Relaxed surfaces of ZnSbCdAs (Pca21)

Miller indices refer to the conventional cell with roughly a = 6.1 Å, b = 8.1 Å, c = 7.8 Å. A slab's termination, or an adsorbate's site, needn't be the most stable one. Unless it was free, the lattice is the bulk crystal's, which may come from another functional.

A (010) slab (8 As, 8 Cd, 8 Sb and 8 Zn atoms), relaxed in r2SCAN:
32
Lattice="6.1011 0 0 0 7.6718 0 0 0 29.0006" pbc="T T F"
As 3.841 0.501 7.306
As 5.31 4.337 7.306
Zn 3.411 2.798 7.8
Zn 5.741 6.633 7.8
Sb 0.971 3.259 8.957
Sb 2.08 7.094 8.957
Cd 5.415 1.082 9.539
Cd 3.736 4.918 9.539
Cd 2.441 0.933 11.323
Cd 0.609 4.769 11.323
Sb 3.997 3.247 11.833
Sb 5.155 7.083 11.833
As 0.764 0.583 13.473
As 2.286 4.418 13.473
Zn 0.033 2.99 13.591
Zn 3.018 6.826 13.591
Zn 3.083 2.99 15.409
Zn 6.068 6.826 15.409
As 3.815 0.583 15.527
As 5.337 4.418 15.527
Sb 0.946 3.247 17.168
Sb 2.104 7.083 17.168
Cd 5.492 0.933 17.678
Cd 3.66 4.769 17.678
Cd 2.365 1.082 19.462
Cd 0.686 4.918 19.462
Sb 4.021 3.259 20.044
Sb 5.13 7.094 20.044
Zn 0.36 2.798 21.201
Zn 2.69 6.633 21.201
As 0.791 0.501 21.694
As 2.26 4.337 21.694

A (010) slab (8 As, 8 Cd, 8 Sb and 8 Zn atoms), relaxed in r2SCAN:
32
Lattice="6.1011 0 0 0 7.6718 0 0 0 28.8795" pbc="T T F"
Sb 3.868 3.468 7.361
Sb 5.283 7.304 7.361
Cd 2.842 1.042 8.138
Cd 0.208 4.878 8.138
As 0.585 0.639 9.366
As 2.465 4.475 9.366
Zn 5.412 2.689 9.515
Zn 3.74 6.525 9.515
Zn 2.951 2.919 11.211
Zn 0.099 6.755 11.211
As 3.841 0.563 11.404
As 5.31 4.399 11.404
Sb 0.936 3.221 13.014
Sb 2.115 7.056 13.014
Cd 5.559 0.873 13.479
Cd 3.593 4.709 13.479
Cd 2.509 0.873 15.401
Cd 0.542 4.709 15.401
Sb 3.986 3.221 15.866
Sb 5.165 7.056 15.866
As 0.791 0.563 17.475
As 2.26 4.399 17.475
Zn 6.002 2.919 17.668
Zn 3.15 6.755 17.668
Zn 2.361 2.689 19.364
Zn 0.689 6.525 19.364
As 3.636 0.639 19.514
As 5.516 4.475 19.514
Cd 5.893 1.042 20.742
Cd 3.259 4.878 20.742
Sb 0.818 3.468 21.518
Sb 2.233 7.304 21.518

A (100) slab (8 As, 8 Cd, 8 Sb and 8 Zn atoms), relaxed in r2SCAN:
32
Lattice="7.6718 0 0 0 8.2029 0 0 0 25.4011" pbc="T T F"
Sb 7.126 6.684 6.81
As 4.428 3.233 7.177
Cd 0.95 0.577 7.803
Zn 2.888 4.577 8.463
Cd 4.997 7.309 8.525
Zn 6.39 3.469 8.566
As 0.52 5.214 8.787
Sb 3.366 1.485 8.86
Sb 7.12 1.468 10.266
As 4.432 5.271 10.406
Cd 0.868 7.184 10.649
Zn 3.009 3.242 11.153
Zn 6.8 4.983 11.199
Cd 4.722 0.992 11.625
As 0.616 3.108 11.972
Sb 3.235 6.853 12.13
Sb 7.071 6.853 13.271
As 4.452 3.108 13.429
Cd 0.886 0.992 13.776
Zn 6.844 3.242 14.248
Zn 2.965 4.983 14.202
Cd 4.704 7.184 14.752
As 0.596 5.271 14.995
Sb 3.284 1.468 15.135
Sb 7.202 1.485 16.542
As 4.356 5.214 16.614
Zn 2.554 3.469 16.835
Zn 6.724 4.577 16.938
Cd 1.161 7.309 16.876
Cd 4.785 0.577 17.599
As 0.592 3.233 18.224
Sb 3.29 6.684 18.592

A (001) slab (8 As, 8 Cd, 8 Sb and 8 Zn atoms), relaxed in r2SCAN with the first 16 atoms held:
32
Lattice="6.1011 0 0 0 8.2029 0 0 0 27.6454" pbc="T T F"
Zn 6.067 3.209 11.026
Zn 3.016 4.994 11.026
Sb 2.116 1.429 11.296
Sb 5.166 6.774 11.296
As 3.814 3.077 12.462
As 0.763 5.126 12.462
Cd 5.56 0.953 12.784
Cd 2.51 7.25 12.784
Zn 3.085 3.209 14.862
Zn 0.034 4.994 14.862
Sb 0.935 1.429 15.132
Sb 3.985 6.774 15.132
As 5.338 3.077 16.298
As 2.287 5.126 16.298
Cd 3.591 0.953 16.619
Cd 0.541 7.25 16.619
Sb 0.816 1.575 7.09
Sb 3.866 6.628 7.09
Zn 2.783 3.095 8.056
Zn 5.834 5.108 8.056
As 5.227 2.875 8.705
As 2.176 5.328 8.705
Cd 3.229 0.545 8.823
Cd 0.178 7.658 8.823
Zn 5.903 3.534 18.689
Zn 2.852 4.669 18.689
Sb 2.189 1.581 19.03
Sb 5.239 6.622 19.03
Cd 5.524 1.041 19.888
Cd 2.473 7.162 19.888
As 3.925 3.104 20.349
As 0.875 5.098 20.349

A (111) slab (12 As, 12 Cd, 12 Sb and 12 Zn atoms), relaxed in r2SCAN with the first 19 atoms held:
48
Lattice="9.802 0 0 3.7975 9.4915 0 0 0 26.8069" pbc="T T F"
Zn 11.049 4.257 11.317
Zn 6.105 4.23 11.363
Cd 7.166 1.531 11.517
Cd 4.837 8.6 11.889
Sb 9.922 1.788 12.021
As 7.726 5.752 12.561
Sb 11.821 7.608 12.646
Cd 9.064 8.174 12.621
Sb 3.857 1.052 13.285
As 5.827 2.779 13.593
As 11.677 5.151 13.593
Sb 5.756 6.872 13.911
Zn 4.206 4.572 14.325
Zn 9.15 4.599 14.278
As 9.778 2.178 14.626
Cd 12.74 9.046 14.912
Zn 7.251 1.855 15.444
Zn 2.308 1.828 15.49
Cd 7.166 8.62 15.643
Sb 3.845 4.212 7.628
Cd 11.28 5.678 7.874
Cd 4.655 1.587 8.159
Sb 2.045 0.5 8.279
Zn 5.915 5.517 8.38
As 11.814 8.253 8.364
Cd 9.147 1.177 8.528
Sb 7.6 3.527 9.065
As 5.822 7.663 9.543
As 9.509 5.186 9.669
Sb 9.765 9.191 9.71
Zn 3.211 7.046 10.156
Zn 8.115 7.096 10.241
As 3.731 4.55 10.351
Cd 2.809 1.853 10.735
Cd 10.925 5.999 16.209
Sb 9.941 8.822 16.187
As 3.854 3.393 16.674
Cd 5.26 5.674 16.731
Sb 7.962 5.047 16.77
Sb 4.101 8.122 17.306
As 2.171 0.407 17.729
Zn 5.576 2.059 17.749
Zn 10.442 2.392 17.799
As 7.955 2.653 17.772
Sb 2.106 4.49 18.352
Cd 8.337 7.196 18.443
Zn 11.837 8.68 18.62
As 9.624 9.376 18.936
